Relaxed structures from a DFT study of interstitial Pt inside the layer in free-standing monolayer 2H-MoS2

They can include metastable forms and reference structures, such as a clean host or a free molecule. Learned potentials proposed many of the starting structures, and made any amorphous part.

A slab (Mo36PtS72, net moment 2 μB), relaxed in r2SCAN+rVV10:
109
Lattice="19.0338 0 0 -9.5169 16.4837 0 0 0 19" pbc="T T F"
S -1.585 4.861 7.523
S 4.517 15.427 7.524
S 12.65 1.833 7.616
S 15.899 1.81 7.58
S 0.026 2.095 7.556
S 14.254 4.612 7.615
S 7.718 15.413 7.558
S 9.479 1.838 7.694
S 1.639 4.645 7.714
S 7.916 4.578 7.732
S 11.076 4.594 7.675
S 3.201 7.335 7.724
S 6.357 7.318 7.745
S 9.51 7.339 7.732
S -3.195 7.423 7.655
S 0.033 7.423 7.67
S 12.665 7.356 7.693
S 4.765 10.043 7.725
S -4.765 10.105 7.731
S -1.593 10.11 7.695
S 1.583 10.076 7.694
S 3.106 12.745 7.671
S 6.314 12.741 7.714
S -0.034 12.809 7.695
S 1.492 15.54 7.656
S -1.617 15.558 7.731
S 6.318 1.823 7.782
S 4.764 4.543 7.775
S 7.964 10.085 7.775
S 11.097 10.1 7.782
S -3.182 12.827 7.767
S 3.172 1.714 7.9
S -6.328 12.831 7.894
S 9.619 12.878 7.901
S -4.759 15.549 7.894
S -7.864 15.529 8.139
Mo 17.766 0.734 9.015
Mo 14.274 2.748 9.121
Mo -1.557 3.162 9.096
Mo 6.003 16.252 9.097
Mo 11.103 2.746 9.212
Mo 12.69 5.495 9.212
Mo -3.189 5.579 9.175
Mo 0.003 5.612 9.218
Mo -4.764 8.256 9.249
Mo -1.582 8.282 9.235
Mo 1.554 13.713 9.235
Mo 4.66 13.675 9.219
Mo -0.014 16.482 9.25
Mo 3.092 16.456 9.176
Mo 7.937 2.751 9.293
Mo 1.609 2.857 9.292
Mo 3.187 5.529 9.299
Mo 6.351 5.492 9.305
Mo 9.518 5.493 9.268
Mo 4.765 8.238 9.293
Mo 7.936 8.236 9.305
Mo 11.103 8.234 9.293
Mo 1.6 8.273 9.262
Mo -3.152 10.98 9.295
Mo 0.001 10.989 9.259
Mo 3.153 10.962 9.262
Mo 6.322 10.959 9.299
Mo -1.568 13.724 9.295
Mo 7.847 13.659 9.293
Mo 4.767 2.739 9.37
Mo -6.31 10.939 9.351
Mo 9.528 10.984 9.37
Mo -4.677 13.69 9.416
Mo -3.112 16.478 9.351
Mo -7.787 13.663 9.597
Mo -6.211 16.395 9.597
Pt -8.925 16.138 10.11
S 15.97 1.77 10.545
S 12.732 1.831 10.717
S 14.297 4.543 10.717
S 9.556 1.836 10.807
S -0.069 1.994 10.79
S 7.954 4.582 10.846
S 11.13 4.563 10.784
S 1.563 4.674 10.833
S -1.609 4.765 10.792
S 9.526 7.304 10.845
S 12.705 7.29 10.806
S -3.178 7.35 10.78
S 0.002 7.39 10.805
S 3.171 7.354 10.847
S -1.562 10.063 10.828
S 1.578 10.078 10.827
S 4.733 10.06 10.847
S 0.022 12.805 10.828
S 3.119 12.787 10.806
S 6.251 12.792 10.834
S 4.589 15.495 10.793
S 7.76 15.545 10.792
S 1.563 15.562 10.781
S 6.392 1.849 10.895
S 4.765 4.607 10.877
S 6.349 7.323 10.858
S -4.708 10.013 10.862
S 11.112 10.022 10.895
S 7.909 10.052 10.877
S -3.071 12.762 10.903
S -1.509 15.555 10.862
S 3.163 1.897 10.957
S -6.176 12.64 11
S 9.456 12.794 10.957
S -4.519 15.512 11
S -7.337 15.225 11.477

A slab (Mo36PtS72, net moment 2 μB), relaxed in rev-vdW-DF2:
109
Lattice="19.0201 0 0 -9.5101 16.4719 0 0 0 19" pbc="T T F"
S -1.582 4.863 7.504
S 4.51 15.412 7.505
S 12.64 1.83 7.595
S 15.893 1.806 7.573
S 0.027 2.093 7.551
S 14.245 4.611 7.595
S -3.192 7.422 7.634
S 7.713 15.402 7.553
S 1.487 15.525 7.634
S 9.47 1.837 7.673
S 1.636 4.628 7.711
S 7.908 4.576 7.714
S 11.067 4.592 7.656
S 3.199 7.326 7.712
S 6.352 7.314 7.731
S 9.501 7.335 7.714
S 0.036 7.416 7.654
S 12.654 7.352 7.673
S 4.766 10.038 7.712
S -4.763 10.101 7.709
S -1.591 10.103 7.675
S 1.584 10.067 7.678
S 3.107 12.733 7.655
S 6.322 12.74 7.712
S -3.183 12.819 7.746
S -0.034 12.798 7.675
S -1.619 15.546 7.709
S 6.312 1.822 7.764
S 4.759 4.539 7.761
S 7.959 10.08 7.762
S 11.088 10.094 7.764
S 3.169 1.715 7.886
S -6.33 12.826 7.875
S 9.609 12.868 7.886
S -4.764 15.54 7.875
S -7.868 15.522 8.123
Mo 17.75 0.735 9.021
Mo 14.263 2.747 9.114
Mo -1.56 3.169 9.094
Mo 5.989 16.239 9.094
Mo 11.094 2.744 9.203
Mo 12.681 5.492 9.203
Mo -3.187 5.581 9.167
Mo 0.003 5.608 9.216
Mo -4.761 8.252 9.24
Mo -1.58 8.277 9.228
Mo 1.553 13.702 9.228
Mo 4.657 13.666 9.217
Mo 3.085 16.441 9.168
Mo -0.017 16.469 9.24
Mo 7.931 2.749 9.286
Mo 1.605 2.833 9.3
Mo 3.184 5.521 9.3
Mo 6.346 5.488 9.303
Mo 9.511 5.489 9.262
Mo 4.762 8.232 9.292
Mo 7.93 8.231 9.303
Mo 11.094 8.228 9.286
Mo 1.6 8.266 9.259
Mo -6.305 10.933 9.343
Mo -3.15 10.973 9.286
Mo 0.001 10.981 9.253
Mo 3.152 10.953 9.259
Mo 6.321 10.954 9.3
Mo -1.568 13.714 9.286
Mo 7.859 13.664 9.302
Mo -3.111 16.466 9.343
Mo 4.764 2.736 9.369
Mo 9.523 10.977 9.369
Mo -4.677 13.681 9.409
Mo -7.789 13.65 9.592
Mo -6.207 16.391 9.592
Pt -8.923 16.127 10.138
S 15.957 1.769 10.55
S 12.72 1.829 10.721
S 14.287 4.542 10.721
S 9.549 1.833 10.81
S -0.084 2.008 10.81
S 11.122 4.559 10.787
S 1.558 4.664 10.841
S -1.613 4.769 10.803
S -3.177 7.349 10.785
S 12.697 7.285 10.81
S 0.001 7.386 10.814
S -1.562 10.057 10.833
S 1.576 10.071 10.836
S 0.02 12.796 10.833
S 3.115 12.778 10.814
S 6.25 12.79 10.843
S 1.558 15.549 10.785
S 4.576 15.485 10.803
S 7.731 15.54 10.813
S 6.391 1.845 10.902
S 4.763 4.603 10.888
S 7.95 4.577 10.852
S 3.167 7.347 10.858
S 6.345 7.317 10.868
S 9.521 7.297 10.852
S -4.704 10.008 10.866
S 7.905 10.044 10.889
S 11.108 10.014 10.903
S 4.731 10.055 10.858
S -3.069 12.753 10.907
S -1.509 15.542 10.865
S 3.163 1.898 10.97
S -6.172 12.63 11.006
S 9.448 12.781 10.971
S -4.515 15.502 11.006
S -7.319 15.207 11.496

A slab (Mo36PtS72, charge -1, net moment 1 μB), relaxed in rev-vdW-DF2:
109
Lattice="19.0201 0 0 -9.5101 16.4719 0 0 0 19" pbc="T T F"
S 4.464 15.395 7.837
S 6.401 1.841 7.936
S 9.534 1.834 7.931
S 12.685 1.806 7.939
S 0.033 2.055 7.926
S 4.801 4.619 7.936
S 7.96 4.593 7.934
S 11.121 4.577 7.937
S 14.295 4.564 7.945
S 1.647 4.732 7.893
S -1.573 4.797 7.857
S 6.366 7.339 7.93
S 9.528 7.332 7.933
S 12.686 7.323 7.933
S -3.183 7.388 7.923
S 0.014 7.4 7.925
S 3.197 7.377 7.922
S -4.752 10.073 7.925
S -1.591 10.077 7.919
S 1.559 10.062 7.917
S 4.733 10.051 7.922
S 7.919 10.07 7.936
S 11.099 10.076 7.939
S 3.069 12.727 7.916
S 6.238 12.745 7.921
S -6.277 12.788 7.91
S -3.138 12.784 7.925
S -0.029 12.78 7.916
S 7.645 15.432 7.923
S -4.57 15.507 7.878
S -1.544 15.534 7.917
S 1.494 15.512 7.917
S 15.925 1.74 8.003
S 3.273 1.879 7.965
S 9.493 12.826 7.953
S -7.707 15.477 7.959
Pt 0.974 0.467 9.501
Mo 17.62 0.661 9.5
Mo 11.115 2.739 9.5
Mo 14.274 2.717 9.5
Mo 4.834 2.787 9.501
Mo 7.97 2.76 9.501
Mo 1.69 3.007 9.501
Mo -1.577 3.137 9.5
Mo 6.38 5.521 9.501
Mo 9.539 5.502 9.501
Mo 12.706 5.492 9.501
Mo -3.153 5.586 9.501
Mo 0.034 5.603 9.501
Mo 3.21 5.58 9.501
Mo 7.941 8.246 9.501
Mo 11.107 8.243 9.501
Mo -4.759 8.262 9.501
Mo -1.589 8.28 9.501
Mo 1.597 8.273 9.501
Mo 4.771 8.251 9.501
Mo 3.126 10.937 9.501
Mo -6.312 10.985 9.501
Mo -3.161 10.971 9.501
Mo -0.017 10.972 9.501
Mo 6.292 10.952 9.501
Mo 9.502 10.988 9.501
Mo -7.849 13.611 9.501
Mo 4.603 13.63 9.5
Mo 7.807 13.616 9.5
Mo -4.683 13.71 9.501
Mo -1.57 13.707 9.501
Mo 1.52 13.681 9.501
Mo 5.881 16.181 9.5
Mo -6.009 16.4 9.501
Mo -3.074 16.449 9.501
Mo 3.042 16.403 9.5
Mo -0.013 16.461 9.501
S 15.924 1.739 10.997
S 3.273 1.879 11.037
S 9.493 12.826 11.048
S -7.707 15.477 11.043
S 6.402 1.841 11.066
S 9.534 1.834 11.07
S 12.685 1.806 11.062
S 0.033 2.054 11.076
S 4.801 4.619 11.065
S 7.96 4.593 11.068
S 11.121 4.577 11.064
S 14.295 4.564 11.056
S 1.647 4.732 11.109
S -1.573 4.797 11.145
S 6.366 7.34 11.071
S 9.528 7.332 11.068
S 12.686 7.323 11.068
S -3.183 7.388 11.079
S 0.014 7.4 11.076
S 3.197 7.377 11.079
S -4.752 10.073 11.077
S -1.591 10.077 11.083
S 1.559 10.063 11.085
S 4.733 10.051 11.079
S 7.919 10.07 11.066
S 11.099 10.076 11.063
S 3.069 12.728 11.085
S 6.238 12.745 11.079
S -6.277 12.788 11.091
S -3.138 12.784 11.077
S -0.029 12.781 11.086
S 7.645 15.432 11.077
S -4.569 15.507 11.124
S -1.544 15.534 11.085
S 1.495 15.513 11.084
S 4.464 15.395 11.163

A slab (Mo36PtS72, charge -2), relaxed in r2SCAN+rVV10:
109
Lattice="19.0338 0 0 -9.5169 16.4837 0 0 0 19" pbc="T T F"
S 6.399 1.837 7.949
S 9.542 1.831 7.944
S 0.02 2.054 7.942
S 4.799 4.615 7.949
S 7.966 4.588 7.947
S 1.645 4.732 7.9
S -1.573 4.819 7.87
S 6.369 7.335 7.942
S 9.537 7.329 7.946
S 12.699 7.324 7.946
S -3.183 7.404 7.931
S 0.013 7.411 7.938
S 3.195 7.376 7.935
S 4.733 10.049 7.935
S -4.753 10.081 7.936
S -1.592 10.09 7.928
S 1.559 10.07 7.928
S 7.924 10.069 7.949
S 3.07 12.735 7.931
S 6.236 12.74 7.926
S -6.281 12.792 7.919
S -3.142 12.794 7.937
S -0.032 12.789 7.926
S 4.472 15.399 7.851
S -4.584 15.515 7.89
S -1.551 15.542 7.929
S 1.494 15.518 7.929
S 15.947 1.738 8.005
S 12.703 1.798 7.954
S 3.261 1.876 7.977
S 11.136 4.572 7.951
S 14.318 4.568 7.96
S 11.111 10.078 7.952
S 9.493 12.827 7.968
S 7.662 15.429 7.959
S -7.736 15.485 7.984
Pt 0.967 0.465 9.502
Mo 17.625 0.689 9.501
Mo 11.127 2.731 9.5
Mo 14.299 2.715 9.5
Mo 4.827 2.781 9.501
Mo 7.972 2.754 9.5
Mo 1.678 3.011 9.501
Mo -1.578 3.155 9.5
Mo 6.382 5.516 9.5
Mo 9.548 5.498 9.5
Mo 12.723 5.49 9.5
Mo -3.144 5.611 9.5
Mo 0.037 5.611 9.5
Mo 3.205 5.579 9.501
Mo 4.771 8.249 9.5
Mo 7.946 8.242 9.5
Mo 11.116 8.244 9.5
Mo -4.759 8.27 9.5
Mo -1.593 8.298 9.5
Mo 1.597 8.281 9.5
Mo 3.126 10.941 9.5
Mo -6.31 10.991 9.501
Mo -3.162 10.98 9.5
Mo -0.018 10.982 9.5
Mo 6.291 10.951 9.5
Mo 9.51 10.988 9.501
Mo -7.849 13.605 9.501
Mo 4.61 13.634 9.5
Mo 7.798 13.594 9.501
Mo -4.689 13.717 9.501
Mo -1.574 13.714 9.5
Mo 1.514 13.688 9.5
Mo 5.886 16.196 9.5
Mo -6.021 16.406 9.501
Mo 3.046 16.395 9.5
Mo -3.084 16.454 9.5
Mo -0.016 16.467 9.5
S 15.947 1.738 10.994
S 12.703 1.798 11.045
S 3.261 1.876 11.025
S 11.136 4.572 11.049
S 14.318 4.568 11.04
S 11.111 10.078 11.049
S 9.493 12.827 11.034
S 7.661 15.429 11.042
S -7.734 15.484 11.02
S 6.4 1.837 11.052
S 9.542 1.831 11.057
S 0.019 2.055 11.061
S 4.799 4.615 11.052
S 7.966 4.588 11.054
S 1.645 4.733 11.102
S -1.573 4.819 11.13
S 6.369 7.336 11.059
S 9.537 7.329 11.055
S 12.699 7.323 11.054
S -3.183 7.404 11.069
S 0.013 7.411 11.062
S 3.195 7.376 11.066
S 4.733 10.049 11.066
S -4.753 10.08 11.064
S -1.591 10.09 11.072
S 1.559 10.07 11.072
S 7.924 10.068 11.051
S 3.07 12.735 11.07
S 6.236 12.74 11.074
S -6.28 12.791 11.082
S -3.142 12.793 11.064
S -0.032 12.789 11.074
S 4.472 15.399 11.149
S -4.583 15.515 11.112
S -1.55 15.542 11.071
S 1.494 15.518 11.071

A slab (Mo36PtS72, charge -2), relaxed in rev-vdW-DF2:
109
Lattice="19.0201 0 0 -9.5101 16.4719 0 0 0 19" pbc="T T F"
S 4.468 15.39 7.836
S 6.394 1.837 7.938
S 9.534 1.832 7.931
S 12.691 1.798 7.941
S 0.013 2.068 7.932
S 4.794 4.614 7.937
S 7.958 4.588 7.935
S 11.127 4.572 7.939
S 14.308 4.569 7.95
S 1.643 4.734 7.883
S -1.575 4.823 7.855
S 6.363 7.334 7.93
S 9.529 7.328 7.934
S 12.69 7.322 7.934
S -3.18 7.405 7.917
S 0.012 7.408 7.927
S 3.192 7.375 7.922
S 4.73 10.046 7.923
S -4.749 10.077 7.924
S -1.589 10.087 7.914
S 1.558 10.065 7.915
S 7.919 10.066 7.937
S 11.103 10.074 7.94
S 3.068 12.728 7.918
S 6.23 12.735 7.912
S -6.27 12.785 7.904
S -3.137 12.786 7.924
S -0.031 12.781 7.913
S 7.658 15.421 7.948
S -4.572 15.502 7.873
S -1.546 15.533 7.916
S 1.494 15.509 7.916
S 15.933 1.739 7.999
S 3.256 1.876 7.968
S 9.489 12.822 7.958
S -7.716 15.471 7.972
Pt 0.971 0.466 9.502
Mo 17.614 0.692 9.501
Mo 11.118 2.732 9.5
Mo 14.284 2.715 9.5
Mo 4.823 2.783 9.501
Mo 7.967 2.755 9.5
Mo 1.674 3.019 9.501
Mo -1.584 3.163 9.5
Mo 6.376 5.516 9.5
Mo 9.54 5.498 9.5
Mo 12.713 5.491 9.5
Mo -3.142 5.615 9.5
Mo 0.038 5.607 9.5
Mo 3.201 5.579 9.5
Mo 4.767 8.246 9.5
Mo 7.939 8.24 9.5
Mo 11.108 8.241 9.5
Mo -4.755 8.268 9.5
Mo -1.592 8.297 9.5
Mo 1.596 8.278 9.5
Mo 3.124 10.936 9.5
Mo 6.287 10.948 9.5
Mo -6.305 10.987 9.5
Mo -3.157 10.975 9.5
Mo -0.017 10.977 9.5
Mo 9.504 10.983 9.501
Mo -7.835 13.597 9.501
Mo 4.607 13.627 9.5
Mo 7.79 13.587 9.5
Mo -4.682 13.708 9.501
Mo -1.57 13.706 9.5
Mo 1.514 13.68 9.5
Mo 5.878 16.187 9.5
Mo -6.004 16.394 9.501
Mo -3.079 16.442 9.5
Mo 3.043 16.388 9.5
Mo -0.014 16.458 9.5
S 15.933 1.738 11.001
S 3.256 1.876 11.034
S 9.488 12.822 11.044
S -7.715 15.47 11.032
S 6.395 1.837 11.063
S 9.535 1.832 11.069
S 12.692 1.798 11.059
S 0.012 2.069 11.07
S 4.794 4.615 11.064
S 7.958 4.588 11.066
S 11.127 4.572 11.061
S 14.308 4.568 11.05
S 1.643 4.735 11.119
S -1.575 4.823 11.145
S 6.363 7.334 11.071
S 9.529 7.328 11.067
S 12.69 7.322 11.066
S -3.18 7.405 11.083
S 0.012 7.409 11.074
S 3.192 7.375 11.079
S 4.73 10.046 11.078
S -4.749 10.076 11.076
S -1.589 10.087 11.086
S 1.558 10.066 11.085
S 7.919 10.066 11.064
S 11.103 10.074 11.061
S 3.068 12.728 11.082
S 6.23 12.735 11.089
S -6.269 12.784 11.098
S -3.136 12.785 11.077
S -0.031 12.781 11.087
S 7.656 15.421 11.053
S -4.571 15.502 11.128
S -1.546 15.532 11.084
S 1.494 15.509 11.084
S 4.468 15.39 11.164
